Relaxed point defects in Sc2Co3Ge5 (Cmc21)

Each is one defect in a periodic cell, named by the atoms that it adds and removes. Nearby atoms may have rearranged, and its site needn't be the most stable one. Unless it was free, the lattice is the bulk crystal's, which may come from another functional.

Ga in place of one Co atom (Co23GaGe40Sc16), relaxed in r2SCAN:
80
Lattice="7.8294 0 6.4393 -7.8294 0 6.4393 -13.7015 -11.6989 0" pbc="T T T"
Co -1.955 -1.219 1.414
Co -9.803 -9.207 1.672
Ge -7.827 -4.97 1.844
Ge -3.917 -4.966 1.848
Ge -11.66 -10.668 2.172
Co -9.784 -5.172 3.217
Co -5.874 -5.179 3.213
Sc -3.96 -0.592 3.235
Sc -0.003 -0.535 3.245
Sc -7.833 -7.653 3.297
Sc -11.739 -7.634 3.324
Ge -5.884 -2.775 3.325
Ge -1.958 -2.745 3.326
Ge -9.798 -9.483 4.022
Ge -13.701 -9.428 4.236
Co -15.647 -10.482 4.624
Co -11.757 -10.483 4.622
Co -7.828 -10.486 4.62
Ge -7.83 -4.803 4.602
Ge -3.918 -4.811 4.602
Co -7.832 -2.487 4.932
Co -3.906 -2.5 4.927
Co 0 -2.481 4.922
Ge -13.701 -6.697 5.08
Ge -9.791 -6.73 5.072
Ge -5.873 -6.749 5.063
Ge -1.953 -6.727 5.072
Ge -5.86 -1.105 5.383
Ge -1.953 -1.092 5.38
Ge 1.954 -1.089 5.384
Sc -17.592 -11.169 6.433
Sc -9.808 -11.169 6.433
Sc -5.87 -11.212 6.387
Ge -8.022 -8.927 6.384
Ge -3.721 -8.93 6.383
Co -11.751 -6.543 6.428
Co -7.825 -6.536 6.44
Co -3.92 -6.542 6.439
Co 0.008 -6.543 6.425
Sc -13.702 -11.192 6.483
Ge -15.673 -8.954 6.544
Ge -11.73 -8.954 6.543
Sc -9.794 -4.06 6.512
Sc -1.958 -4.061 6.511
Sc 1.963 -4.054 6.527
Sc -5.871 -4.005 6.48
Ge -7.838 -2.253 7.293
Ge -0.001 -2.264 7.282
Ge -3.911 -2.24 7.281
Ge 3.92 -2.244 7.284
Ge -13.702 -6.907 7.836
Ge -9.794 -6.879 7.836
Ge -1.951 -6.885 7.834
Ge -5.872 -6.657 7.82
Co -5.878 -1.224 7.849
Co -1.952 -1.237 7.858
Co 1.955 -1.242 7.859
Ga -5.873 -9.13 8.049
Co -13.701 -9.219 8.14
Co -9.772 -9.201 8.111
Ge -7.853 -4.903 8.292
Ge -3.893 -4.904 8.291
Ge -7.917 -10.663 8.613
Ge -15.658 -10.617 8.598
Ge -11.744 -10.617 8.596
Sc -11.74 -7.654 9.736
Co -9.789 -5.162 9.659
Co -5.874 -5.148 9.657
Sc -3.869 -0.59 9.674
Sc 0.002 -0.566 9.653
Sc -7.834 -7.633 9.764
Ge -1.937 -2.766 9.77
Ge -5.878 -2.735 9.769
Ge -13.7 -9.469 10.485
Ge -9.776 -9.484 10.461
Ge -7.832 -4.789 11.049
Ge -3.911 -4.793 11.045
Co -11.745 -10.49 11.058
Co -3.918 -2.489 11.369
Ge -1.968 -1.099 11.825

Ga in place of one Ge atom (Co24GaGe39Sc16), relaxed in r2SCAN:
80
Lattice="7.8294 0 6.4393 -7.8294 0 6.4393 -13.7015 -11.6989 0" pbc="T T T"
Co -1.957 -1.231 1.398
Co -9.777 -9.223 1.7
Ge -7.827 -4.963 1.856
Ge -3.918 -4.963 1.856
Ge -11.735 -10.619 2.145
Co -9.793 -5.162 3.205
Co -5.873 -5.155 3.23
Sc -3.918 -0.549 3.21
Sc -0.002 -0.535 3.208
Sc -11.748 -7.643 3.3
Sc -7.825 -7.626 3.324
Ge -5.875 -2.751 3.309
Ge -1.949 -2.757 3.302
Ge -13.702 -9.451 4.062
Ge -9.787 -9.451 4.059
Co -15.658 -10.475 4.621
Co -11.745 -10.47 4.623
Co -7.83 -10.469 4.625
Ge -7.842 -4.8 4.609
Ge -3.903 -4.801 4.609
Ge -0.015 -4.794 4.615
Co -7.832 -2.481 4.916
Co -3.914 -2.482 4.916
Co 0.006 -2.476 4.915
Ge -13.701 -6.732 5.067
Ge -9.807 -6.743 5.061
Ge -5.871 -6.724 5.104
Ge -1.936 -6.743 5.061
Ge -5.871 -1.081 5.367
Ge -1.957 -1.086 5.362
Ge 1.958 -1.075 5.364
Sc -17.616 -11.151 6.43
Sc -13.703 -11.156 6.432
Sc -5.873 -11.156 6.428
Sc -9.783 -11.149 6.43
Co -11.751 -6.541 6.44
Co -7.876 -6.53 6.406
Co -3.867 -6.53 6.406
Co 0.007 -6.541 6.44
Ge -15.65 -8.947 6.527
Ge -11.752 -8.946 6.529
Ge -7.81 -8.93 6.545
Ge -3.933 -8.93 6.545
Sc -9.781 -4.068 6.547
Sc -5.872 -4.056 6.514
Sc -1.964 -4.07 6.546
Sc 1.957 -4.069 6.528
Ge -7.826 -2.247 7.278
Ge -3.916 -2.248 7.278
Ge 0.001 -2.245 7.273
Ge 3.911 -2.244 7.272
Ge -13.701 -6.899 7.838
Ge -9.791 -6.905 7.83
Ga -5.872 -6.899 7.808
Ge -1.952 -6.905 7.831
Co -5.87 -1.223 7.839
Co -1.958 -1.228 7.839
Co 1.956 -1.226 7.843
Co -5.873 -9.252 8.148
Co -13.701 -9.219 8.14
Co -9.794 -9.223 8.14
Ge -7.803 -5 8.288
Ge -3.941 -5 8.288
Ge -15.656 -10.617 8.585
Ge -11.746 -10.618 8.588
Ge -7.84 -10.623 8.582
Co -9.781 -5.162 9.644
Sc -7.825 -7.643 9.74
Co -5.872 -5.116 9.705
Ge -1.963 -2.756 9.742
Ge -5.873 -2.733 9.736
Sc -3.909 -0.541 9.651
Sc -0.002 -0.545 9.651
Sc -11.747 -7.627 9.762
Ge -13.701 -9.451 10.5
Ge -9.786 -9.455 10.497
Co -11.744 -10.468 11.065
Ge -3.9 -4.795 11.056
Co -3.92 -2.477 11.354
Ge -1.959 -1.085 11.803

Ta in place of one Sc atom (Co24Ge40Sc15Ta), relaxed in r2SCAN:
80
Lattice="7.8294 0 6.4393 -7.8294 0 6.4393 -13.7015 -11.6989 0" pbc="T T T"
Co -1.933 -1.198 1.392
Co -9.788 -9.207 1.695
Ge -7.827 -4.959 1.846
Ge -3.916 -4.957 1.851
Ge -11.727 -10.622 2.156
Co -9.789 -5.158 3.213
Co -5.871 -5.16 3.219
Sc -3.919 -0.555 3.217
Sc 0 -0.544 3.208
Sc -11.734 -7.662 3.3
Sc -7.832 -7.634 3.306
Ge -5.875 -2.751 3.302
Ge -1.955 -2.743 3.306
Ge -13.701 -9.467 4.027
Ge -9.752 -9.48 4.056
Co -15.666 -10.472 4.62
Co -11.737 -10.473 4.619
Ge -7.831 -4.796 4.607
Ge -3.913 -4.792 4.614
Co -7.776 -10.494 4.697
Co -7.83 -2.48 4.909
Co -3.922 -2.474 4.92
Co 0 -2.481 4.908
Ge -13.7 -6.744 5.059
Ge -9.786 -6.734 5.066
Ge -5.871 -6.729 5.071
Ge -1.959 -6.731 5.071
Ge -5.886 -1.093 5.385
Ge -1.956 -1.081 5.372
Ge 1.957 -1.082 5.373
Sc -17.606 -11.15 6.438
Sc -13.7 -11.141 6.429
Sc -9.797 -11.148 6.437
Ta -5.871 -11.117 6.385
Co -11.744 -6.537 6.431
Co -7.827 -6.546 6.432
Co -3.918 -6.544 6.438
Co 0.002 -6.539 6.43
Ge -7.833 -8.951 6.546
Ge -3.911 -8.95 6.547
Ge -15.657 -8.947 6.528
Ge -11.746 -8.945 6.528
Sc -9.785 -4.064 6.531
Sc -5.875 -4.064 6.533
Sc -1.961 -4.049 6.533
Sc 1.962 -4.05 6.528
Ge -7.831 -2.226 7.253
Ge -3.927 -2.229 7.279
Ge 0.001 -2.228 7.266
Ge 3.927 -2.228 7.277
Ge -13.7 -6.895 7.824
Ge -9.792 -6.89 7.832
Ge -5.873 -6.943 7.825
Ge -1.951 -6.89 7.832
Co -5.897 -1.202 7.832
Co -1.963 -1.219 7.851
Co 1.964 -1.219 7.852
Co -5.873 -9.304 8.063
Co -13.702 -9.214 8.137
Co -9.786 -9.205 8.135
Ge -7.827 -4.979 8.291
Ge -3.919 -4.97 8.289
Ge -15.663 -10.604 8.615
Ge -11.742 -10.603 8.615
Ge -7.847 -10.62 8.596
Co -5.873 -5.174 9.646
Sc -0.001 -0.547 9.646
Sc -7.84 -7.661 9.743
Sc -11.741 -7.633 9.746
Co -9.785 -5.154 9.655
Ge -5.874 -2.753 9.75
Ge -1.955 -2.751 9.739
Sc -3.913 -0.556 9.656
Ge -9.822 -9.48 10.497
Ge -13.701 -9.43 10.487
Ge -3.917 -4.795 11.047
Co -11.797 -10.496 11.138
Ge -7.827 -4.8 11.052
Co -3.906 -2.476 11.359
Ge -1.943 -1.091 11.823

Ta in place of one Co atom (Co23Ge40Sc16Ta), relaxed in r2SCAN:
80
Lattice="7.8294 0 6.4393 -7.8294 0 6.4393 -13.7015 -11.6989 0" pbc="T T T"
Co -7.895 -6.63 0.161
Co -1.948 -1.222 1.396
Co -9.757 -9.2 1.677
Ge -7.905 -4.978 1.925
Ge -3.845 -4.982 1.926
Ge -11.738 -10.555 2.124
Co -5.876 -5.167 3.204
Sc -3.895 -0.571 3.168
Sc -0.037 -0.485 3.186
Sc -7.847 -7.646 3.319
Co -9.88 -5.13 3.258
Ge -5.873 -2.751 3.265
Ge -1.952 -2.745 3.27
Sc -11.782 -7.604 3.379
Ge -9.797 -9.445 4.033
Ge -13.704 -9.457 4.064
Co -15.647 -10.499 4.626
Co -11.742 -10.46 4.605
Co -7.849 -10.482 4.623
Ge -7.844 -4.811 4.594
Ge -3.905 -4.809 4.591
Co 0.101 -2.604 4.811
Ge -11.64 -4.927 4.923
Ge -0.1 -4.93 4.912
Co -7.824 -2.481 4.86
Co -3.925 -2.479 4.862
Ge -9.776 -6.79 5.119
Ge -1.963 -6.793 5.115
Ge -5.877 -6.747 5.052
Ge -13.703 -6.849 5.278
Ge -5.878 -1.037 5.289
Ge 1.962 -1.044 5.302
Ge -1.931 -1.134 5.355
Sc -13.706 -11.172 6.426
Sc -17.604 -11.132 6.386
Sc -9.77 -11.146 6.413
Sc -5.895 -11.122 6.398
Co -7.816 -6.537 6.389
Co -3.929 -6.53 6.373
Sc -5.876 -4.016 6.425
Ge -15.626 -9 6.528
Ge -11.759 -9.003 6.526
Ge -7.832 -8.939 6.523
Ge -3.926 -8.93 6.498
Co -11.679 -6.627 6.597
Sc -9.73 -4.028 6.564
Sc -2.012 -4.027 6.551
Sc 1.956 -4.14 6.735
Ge -7.815 -2.171 7.199
Ge -3.932 -2.177 7.203
Ge -0.024 -2.248 7.202
Ge 3.94 -2.241 7.192
Co 1.96 -1.267 7.747
Co -5.873 -1.092 7.717
Ge -5.866 -6.89 7.838
Co -1.97 -1.234 7.837
Ge -13.699 -6.935 7.913
Ge -9.7 -6.9 7.896
Ge -2.052 -6.892 7.893
Co -9.814 -9.217 8.114
Co -5.885 -9.202 8.139
Co -13.681 -9.266 8.151
Ge -7.818 -4.957 8.198
Ge -3.923 -4.956 8.186
Ge -11.737 -10.67 8.556
Ge -15.648 -10.618 8.583
Ge -7.849 -10.589 8.581
Ge -5.877 -2.442 9.57
Sc -0.013 -0.562 9.61
Sc -3.884 -0.493 9.628
Co -9.7 -5.132 9.695
Ge -1.959 -2.743 9.711
Sc -11.725 -7.651 9.77
Sc -7.791 -7.609 9.811
Ta -5.863 -4.884 9.88
Ge -13.722 -9.468 10.491
Ge -9.756 -9.476 10.454
Co -11.741 -10.454 11.004
Co -4.014 -2.604 11.246
Ge -1.982 -1.125 11.791

Ta in place of one Ge atom (Co24Ge39Sc16Ta), relaxed in r2SCAN:
80
Lattice="7.8294 0 6.4393 -7.8294 0 6.4393 -13.7015 -11.6989 0" pbc="T T T"
Co -1.96 -1.231 1.427
Co -9.754 -9.23 1.738
Ge -7.831 -4.965 1.81
Ge -3.914 -4.965 1.81
Ge -11.713 -10.647 2.187
Co -9.795 -5.155 3.161
Co -5.873 -5.137 3.175
Sc -3.938 -0.554 3.234
Sc 0.001 -0.541 3.237
Sc -11.682 -7.684 3.305
Sc -7.84 -7.632 3.27
Ge -1.955 -2.753 3.325
Ge -5.883 -2.739 3.321
Ge -13.703 -9.451 4.125
Ge -9.764 -9.467 4.092
Ge -7.854 -4.77 4.548
Ge -3.89 -4.768 4.547
Co -15.67 -10.475 4.656
Co -11.733 -10.475 4.651
Co -7.808 -10.448 4.682
Co -7.833 -2.471 4.934
Co -3.919 -2.47 4.935
Co 0.007 -2.471 4.933
Ge -13.702 -6.762 5.039
Ge -9.812 -6.727 5.02
Ge -5.872 -6.662 4.994
Ge -1.93 -6.724 5.021
Ge -5.879 -1.075 5.399
Ge -1.964 -1.082 5.391
Ge 1.968 -1.076 5.393
Co -7.875 -6.492 6.338
Co -3.869 -6.493 6.338
Co -11.761 -6.539 6.395
Co 0.019 -6.537 6.397
Sc -5.872 -4 6.44
Sc -13.703 -11.165 6.464
Sc -17.627 -11.145 6.469
Sc -9.772 -11.131 6.465
Sc -5.874 -11.138 6.469
Sc -9.784 -4.055 6.503
Sc -1.961 -4.058 6.501
Sc 1.959 -4.064 6.494
Ge -15.647 -8.947 6.559
Ge -11.757 -8.946 6.556
Ge -7.805 -8.896 6.647
Ge -3.938 -8.899 6.647
Ge -7.836 -2.261 7.306
Ge -3.904 -2.265 7.306
Ge 0.002 -2.25 7.29
Ge 3.909 -2.238 7.28
Ta -5.872 -6.955 7.662
Ge -13.7 -6.9 7.805
Ge -9.792 -6.916 7.772
Ge -1.952 -6.92 7.77
Co -5.868 -1.249 7.865
Co -1.954 -1.226 7.868
Co 1.954 -1.22 7.864
Co -13.702 -9.216 8.148
Co -9.822 -9.225 8.179
Co -5.871 -9.24 8.242
Ge -7.815 -5.04 8.247
Ge -3.929 -5.041 8.247
Ge -15.645 -10.616 8.627
Ge -11.76 -10.611 8.626
Ge -7.861 -10.636 8.632
Co -5.872 -5.28 9.612
Co -9.78 -5.153 9.601
Sc -7.892 -7.684 9.744
Sc -11.732 -7.63 9.712
Sc -3.895 -0.56 9.677
Sc -0.001 -0.537 9.683
Ge -5.871 -2.783 9.778
Ge -1.949 -2.754 9.767
Ge -9.809 -9.466 10.535
Ge -13.701 -9.415 10.518
Ge -7.829 -4.775 10.997
Ge -3.915 -4.781 10.998
Co -11.765 -10.45 11.125
Co -3.914 -2.478 11.367
Ge -1.954 -1.076 11.838

Si in place of one Sc atom (Co24Ge40Sc15Si), relaxed in r2SCAN:
80
Lattice="7.8294 0 6.4393 -7.8294 0 6.4393 -13.7015 -11.6989 0" pbc="T T T"
Co -2.007 -1.276 1.457
Co -9.765 -9.237 1.698
Ge -7.84 -4.938 1.855
Ge -3.917 -4.944 1.853
Ge -11.703 -10.669 2.156
Co -9.788 -5.173 3.231
Co -5.879 -5.142 3.217
Sc 0.003 -0.586 3.167
Sc -11.741 -7.704 3.289
Sc -7.88 -7.591 3.303
Ge -1.981 -2.773 3.345
Sc -3.964 -0.565 3.251
Ge -5.886 -2.724 3.366
Ge -13.702 -9.529 3.996
Ge -9.731 -9.511 4.052
Co -15.688 -10.493 4.619
Co -11.715 -10.496 4.616
Ge -7.829 -4.855 4.635
Ge -3.924 -4.771 4.614
Co -7.699 -10.452 4.702
Co -7.829 -2.552 4.892
Co 0.001 -2.497 4.927
Co -3.957 -2.458 4.969
Ge -13.697 -6.763 5.052
Ge -9.811 -6.745 5.083
Ge -5.863 -6.726 5.059
Ge -1.944 -6.735 5.074
Ge -1.957 -1.101 5.381
Ge 1.96 -1.106 5.379
Ge -6.002 -1.021 5.488
Si -5.872 -10.476 6.049
Sc -17.598 -11.189 6.444
Sc -13.699 -11.163 6.404
Sc -9.805 -11.186 6.444
Co -11.755 -6.557 6.445
Co -7.825 -6.55 6.434
Co 0.007 -6.55 6.429
Co -3.913 -6.528 6.432
Ge -15.666 -8.962 6.486
Ge -11.736 -8.967 6.487
Sc -9.775 -4.058 6.537
Sc -1.942 -4.072 6.507
Sc 1.942 -4.07 6.51
Ge -7.94 -8.915 6.565
Ge -3.805 -8.905 6.57
Sc -5.884 -4.065 6.555
Ge -7.83 -2.174 7.232
Ge -3.872 -2.283 7.319
Ge 3.876 -2.273 7.307
Ge 0 -2.246 7.289
Ge -5.87 -6.985 7.801
Ge -9.782 -6.899 7.826
Ge -1.956 -6.9 7.82
Ge -13.709 -6.827 7.841
Co -5.82 -1.283 7.893
Co -1.939 -1.221 7.877
Co 1.941 -1.219 7.872
Co -5.87 -9.385 7.995
Co -13.7 -9.144 8.004
Co -9.809 -9.237 8.138
Ge -7.83 -4.974 8.29
Ge -3.902 -4.978 8.29
Ge -7.868 -10.665 8.598
Ge -15.633 -10.604 8.604
Ge -11.773 -10.604 8.606
Co -5.861 -5.215 9.633
Sc -7.829 -7.697 9.729
Sc -11.696 -7.587 9.738
Co -9.791 -5.174 9.668
Sc -3.865 -0.574 9.695
Sc -0.004 -0.547 9.711
Ge -5.847 -2.795 9.782
Ge -1.947 -2.741 9.813
Ge -13.702 -9.308 10.283
Ge -9.841 -9.505 10.493
Ge -7.815 -4.815 11.031
Ge -3.921 -4.801 11.047
Co -11.875 -10.444 11.143
Co -3.88 -2.483 11.401
Ge -1.831 -1.026 11.931

Si in place of one Co atom (Co23Ge40Sc16Si), relaxed in r2SCAN:
80
Lattice="7.8294 0 6.4393 -7.8294 0 6.4393 -13.7015 -11.6989 0" pbc="T T T"
Co -1.951 -1.204 1.424
Co -9.823 -9.206 1.677
Ge -7.827 -4.97 1.836
Ge -3.916 -4.966 1.841
Ge -11.674 -10.654 2.193
Co -9.786 -5.171 3.209
Co -5.873 -5.175 3.206
Sc -3.954 -0.59 3.243
Sc -11.746 -7.658 3.299
Sc -7.837 -7.654 3.288
Ge -5.884 -2.77 3.33
Ge -1.958 -2.743 3.333
Sc -0.001 -0.55 3.255
Ge -9.795 -9.479 4.033
Ge -13.701 -9.445 4.24
Co -15.652 -10.486 4.635
Co -11.751 -10.488 4.633
Co -7.824 -10.477 4.635
Ge -7.831 -4.797 4.591
Ge -3.916 -4.805 4.593
Co -7.833 -2.485 4.933
Co -3.91 -2.497 4.93
Co 0.004 -2.489 4.925
Ge -5.873 -6.742 5.046
Ge -13.701 -6.703 5.069
Ge -9.8 -6.729 5.059
Ge -1.944 -6.726 5.06
Ge -5.866 -1.101 5.391
Ge -1.954 -1.093 5.393
Ge 1.957 -1.092 5.395
Sc -17.602 -11.167 6.444
Sc -9.799 -11.164 6.444
Sc -5.872 -11.188 6.402
Ge -8.017 -8.908 6.38
Ge -3.726 -8.911 6.38
Co -11.755 -6.544 6.42
Co -7.829 -6.532 6.424
Co -3.916 -6.538 6.423
Co 0.013 -6.546 6.418
Sc -13.701 -11.192 6.495
Sc -9.797 -4.056 6.501
Sc -1.955 -4.054 6.499
Sc -5.872 -4.004 6.475
Sc 1.965 -4.049 6.521
Ge -15.673 -8.955 6.554
Ge -11.73 -8.954 6.552
Ge -0.001 -2.26 7.286
Ge -7.84 -2.247 7.29
Ge -3.914 -2.238 7.285
Ge 3.925 -2.237 7.284
Ge -13.701 -6.91 7.832
Ge -9.795 -6.873 7.829
Ge -1.95 -6.88 7.826
Ge -5.872 -6.701 7.779
Co -5.881 -1.217 7.858
Co -1.954 -1.233 7.867
Co 1.958 -1.238 7.867
Co -13.701 -9.223 8.148
Co -9.753 -9.199 8.116
Si -5.872 -9.169 8.093
Ge -7.853 -4.907 8.277
Ge -3.893 -4.909 8.275
Ge -15.666 -10.613 8.608
Ge -11.736 -10.613 8.606
Ge -7.902 -10.646 8.636
Co -5.874 -5.184 9.624
Sc -11.736 -7.653 9.728
Sc -7.828 -7.658 9.74
Co -9.786 -5.161 9.652
Sc -3.876 -0.593 9.683
Sc 0.001 -0.562 9.657
Ge -5.877 -2.75 9.777
Ge -1.939 -2.763 9.775
Ge -13.701 -9.462 10.488
Ge -9.779 -9.479 10.473
Ge -7.824 -4.795 11.035
Ge -3.919 -4.799 11.029
Co -11.749 -10.481 11.074
Co -3.917 -2.495 11.368
Ge -1.965 -1.097 11.834

Si in place of one Ge atom (Co24Ge39Sc16Si), relaxed in r2SCAN:
80
Lattice="7.8294 0 6.4393 -7.8294 0 6.4393 -13.7015 -11.6989 0" pbc="T T T"
Ge -9.781 -6.904 1.394
Co -1.953 -1.221 1.405
Co -9.784 -9.22 1.7
Ge -7.828 -4.962 1.86
Ge -3.916 -4.962 1.861
Ge -11.755 -10.607 2.147
Co -9.788 -5.157 3.224
Co -5.872 -5.161 3.234
Sc 0.002 -0.556 3.214
Sc -3.911 -0.543 3.21
Sc -11.761 -7.634 3.278
Sc -7.828 -7.632 3.322
Ge -5.871 -2.751 3.309
Ge -1.958 -2.752 3.308
Ge -13.701 -9.453 4.035
Ge -9.792 -9.452 4.055
Co -15.655 -10.473 4.621
Co -11.748 -10.475 4.619
Co -7.832 -10.469 4.626
Ge -7.831 -4.804 4.621
Ge -3.913 -4.805 4.623
Co -7.832 -2.483 4.917
Co -3.915 -2.484 4.916
Co 0.001 -2.488 4.915
Ge -13.701 -6.745 5.07
Ge -9.792 -6.74 5.074
Ge -5.872 -6.744 5.098
Ge -1.951 -6.739 5.075
Ge -5.873 -1.081 5.366
Ge -1.957 -1.083 5.368
Ge 1.96 -1.087 5.367
Sc -17.618 -11.15 6.431
Sc -13.7 -11.15 6.425
Sc -9.784 -11.148 6.43
Sc -5.872 -11.143 6.431
Co -11.747 -6.539 6.441
Co 0.004 -6.539 6.441
Ge -15.657 -8.949 6.529
Ge -11.746 -8.949 6.528
Ge -7.822 -8.942 6.538
Ge -3.921 -8.942 6.537
Co -7.812 -6.548 6.464
Co -3.931 -6.549 6.464
Sc -9.79 -4.068 6.534
Sc -5.873 -4.06 6.529
Sc -1.956 -4.066 6.534
Sc 1.959 -4.065 6.537
Ge -7.831 -2.245 7.273
Ge -3.917 -2.243 7.274
Ge 0 -2.24 7.271
Ge 3.919 -2.238 7.269
Ge -13.701 -6.9 7.84
Ge -9.792 -6.904 7.833
Si -5.872 -6.854 7.799
Co -5.876 -1.224 7.841
Co -1.959 -1.228 7.844
Co 1.959 -1.228 7.842
Co -13.701 -9.218 8.136
Co -9.79 -9.22 8.14
Co -5.871 -9.131 8.118
Ge -7.825 -4.982 8.288
Ge -3.92 -4.982 8.288
Ge -15.66 -10.619 8.588
Ge -11.745 -10.618 8.587
Ge -7.818 -10.606 8.589
Co -5.873 -5.206 9.612
Sc -3.923 -0.546 9.649
Sc 0 -0.548 9.648
Sc -7.812 -7.634 9.718
Co -9.786 -5.158 9.663
Ge -5.872 -2.771 9.745
Ge -1.959 -2.751 9.747
Sc -11.745 -7.632 9.762
Ge -13.701 -9.458 10.493
Ge -9.782 -9.451 10.496
Ge -7.818 -4.804 11.046
Ge -3.927 -4.805 11.045
Co -11.742 -10.47 11.065
Co -3.914 -2.488 11.351
Ge -1.958 -1.08 11.806

Au in place of one Sc atom (AuCo24Ge40Sc15), relaxed in r2SCAN:
80
Lattice="7.8294 0 6.4393 -7.8294 0 6.4393 -13.7015 -11.6989 0" pbc="T T T"
Co -1.917 -1.182 1.379
Co -9.744 -9.216 1.72
Ge -7.832 -4.957 1.838
Ge -3.909 -4.951 1.842
Ge -11.683 -10.583 2.178
Co -9.78 -5.155 3.22
Co -5.876 -5.141 3.205
Sc -3.922 -0.564 3.207
Sc 0.002 -0.51 3.218
Sc -11.709 -7.669 3.307
Sc -7.839 -7.613 3.3
Ge -5.855 -2.749 3.304
Ge -1.93 -2.738 3.299
Ge -13.701 -9.453 4.022
Ge -9.723 -9.503 4.074
Co -15.672 -10.462 4.626
Co -11.733 -10.466 4.622
Ge -3.917 -4.809 4.609
Ge -7.824 -4.747 4.596
Co -7.74 -10.487 4.723
Co -3.851 -2.503 4.888
Co 0.003 -2.47 4.902
Ge -13.708 -6.753 5.042
Co -7.832 -2.44 4.996
Ge -9.775 -6.725 5.072
Ge -5.879 -6.711 5.059
Ge -1.955 -6.725 5.075
Ge -5.816 -1.12 5.368
Ge -1.942 -1.072 5.377
Ge 1.946 -1.073 5.374
Sc -13.7 -11.137 6.433
Co -11.753 -6.533 6.411
Co -7.821 -6.517 6.44
Co -3.922 -6.526 6.433
Co 0.009 -6.536 6.418
Au -5.871 -11.362 6.477
Sc -17.574 -11.143 6.454
Sc -9.829 -11.135 6.452
Ge -15.655 -8.938 6.519
Ge -11.751 -8.936 6.517
Ge -7.908 -8.91 6.539
Ge -3.832 -8.913 6.534
Sc -9.81 -4.061 6.492
Sc -5.856 -4.063 6.513
Sc -1.953 -4.05 6.531
Sc 1.958 -4.049 6.534
Ge 3.927 -2.21 7.245
Ge -3.924 -2.219 7.254
Ge 0 -2.224 7.272
Ge -7.834 -2.358 7.368
Ge -5.867 -6.97 7.812
Ge -13.698 -6.868 7.827
Ge -9.798 -6.899 7.808
Ge -1.954 -6.9 7.816
Co -5.914 -1.19 7.813
Co -1.961 -1.22 7.865
Co 1.962 -1.216 7.858
Co -5.871 -9.326 8.039
Co -13.704 -9.176 8.102
Co -9.829 -9.212 8.16
Ge -7.836 -4.979 8.281
Ge -3.913 -4.966 8.283
Ge -15.637 -10.602 8.633
Ge -11.769 -10.599 8.631
Ge -7.89 -10.578 8.621
Co -5.876 -5.202 9.61
Sc -3.911 -0.568 9.649
Sc -7.865 -7.671 9.742
Sc -11.734 -7.609 9.745
Co -9.788 -5.154 9.652
Ge -5.897 -2.761 9.74
Sc 0 -0.548 9.682
Ge -1.973 -2.756 9.752
Ge -9.852 -9.503 10.515
Ge -13.7 -9.396 10.457
Ge -7.819 -4.791 11.033
Ge -3.93 -4.819 11.029
Co -11.832 -10.491 11.161
Co -3.979 -2.509 11.324
Ge -2.015 -1.115 11.811

Au in place of one Co atom (AuCo23Ge40Sc16), relaxed in r2SCAN:
80
Lattice="7.8294 0 6.4393 -7.8294 0 6.4393 -13.7015 -11.6989 0" pbc="T T T"
Co -1.963 -1.232 1.404
Co -9.762 -9.21 1.671
Ge -7.829 -4.969 1.849
Ge -3.917 -4.966 1.853
Ge -11.632 -10.682 2.159
Co -9.787 -5.171 3.216
Co -5.876 -5.177 3.219
Sc -3.967 -0.593 3.228
Sc -0.003 -0.514 3.227
Sc -11.732 -7.61 3.337
Sc -7.834 -7.648 3.311
Ge -5.888 -2.776 3.321
Ge -1.956 -2.747 3.317
Ge -9.803 -9.484 4.021
Ge -13.701 -9.409 4.253
Co -15.646 -10.485 4.614
Co -11.757 -10.486 4.616
Co -7.831 -10.484 4.62
Ge -7.832 -4.799 4.607
Ge -3.917 -4.811 4.605
Ge -0.003 -4.784 4.612
Co -7.831 -2.481 4.936
Co -3.904 -2.499 4.921
Co -0.003 -2.474 4.916
Ge -5.873 -6.755 5.072
Ge -13.701 -6.707 5.084
Ge -9.793 -6.726 5.078
Ge -1.95 -6.725 5.074
Ge -5.851 -1.103 5.374
Ge -1.952 -1.09 5.37
Ge 1.951 -1.09 5.372
Sc -17.588 -11.17 6.429
Sc -9.814 -11.173 6.429
Sc -5.868 -11.225 6.357
Ge -8.03 -8.925 6.406
Ge -3.715 -8.926 6.405
Co -11.749 -6.542 6.437
Co -7.833 -6.527 6.432
Co -3.911 -6.531 6.429
Co 0.006 -6.54 6.432
Sc -13.702 -11.196 6.475
Ge -15.669 -8.955 6.534
Ge -11.734 -8.956 6.534
Sc -9.79 -4.06 6.521
Sc -1.958 -4.068 6.514
Sc 1.96 -4.063 6.529
Sc -5.872 -4.01 6.485
Ge -0.001 -2.269 7.278
Ge 3.911 -2.253 7.283
Ge -7.835 -2.249 7.298
Ge -3.905 -2.245 7.277
Ge -13.703 -6.903 7.843
Ge -9.789 -6.883 7.838
Ge -1.956 -6.887 7.836
Ge -5.87 -6.668 7.827
Co -5.868 -1.229 7.838
Co -1.947 -1.24 7.852
Co 1.95 -1.245 7.853
Co -13.701 -9.216 8.133
Co -9.811 -9.209 8.11
Au -5.873 -9.143 8.108
Ge -7.844 -4.911 8.295
Ge -3.899 -4.912 8.293
Ge -7.944 -10.682 8.599
Ge -15.645 -10.623 8.596
Ge -11.757 -10.625 8.594
Sc -11.74 -7.648 9.749
Co -9.786 -5.161 9.657
Co -5.871 -5.126 9.671
Sc -3.863 -0.59 9.667
Sc 0.001 -0.57 9.653
Sc -7.84 -7.608 9.776
Ge -1.935 -2.769 9.765
Ge -5.879 -2.728 9.756
Ge -13.701 -9.465 10.485
Ge -9.77 -9.483 10.46
Co -11.742 -10.486 11.056
Ge -3.909 -4.793 11.053
Co -3.921 -2.488 11.367
Ge -1.975 -1.101 11.817
